Relaxed crystal structures

CsNaF2 (P4/nmm), relaxed in r2SCAN:
{"group": "P4/nmm", "origin": 2, "cell": {"a": 4.287, "c": 8.52}, "sites": [["Cs", "2c", 0.25, 0.25, 0.3179], ["Na", "2c", 0.25, 0.25, 0.9211], ["F", "2a", 0.75, 0.25, 0], ["F", "2c", 0.25, 0.25, 0.6619]]}

KNaSiF6 (F-43m), relaxed in r2SCAN:
{"group": "F-43m", "cell": {"a": 7.923}, "sites": [["Si", "4a", 0, 0, 0], ["Na", "4b", 0.5, 0.5, 0.5], ["K", "4c", 0.25, 0.25, 0.25], ["F", "24f", 0.2142, 0, 0]]}

NaBF4 (P-4), relaxed in r2SCAN:
{"group": "P-4", "cell": {"a": 5.713, "c": 4.393}, "sites": [["B", "1a", 0, 0, 0], ["B", "1d", 0.5, 0.5, 0.5], ["Na", "2g", 0, 0.5, 0.0494], ["F", "4h", 0.152, 0.1326, 0.181], ["F", "4h", 0.6266, 0.6548, 0.686]]}

NaLi4F5 (I4/mmm), relaxed in r2SCAN:
{"group": "I4/mmm", "cell": {"a": 2.969, "c": 20.442}, "sites": [["Na", "2a", 0, 0, 0], ["Li", "4e", 0, 0, 0.2028], ["Li", "4e", 0, 0, 0.3923], ["F", "2b", 0, 0, 0.5], ["F", "4e", 0, 0, 0.1086], ["F", "4e", 0, 0, 0.2974]]}
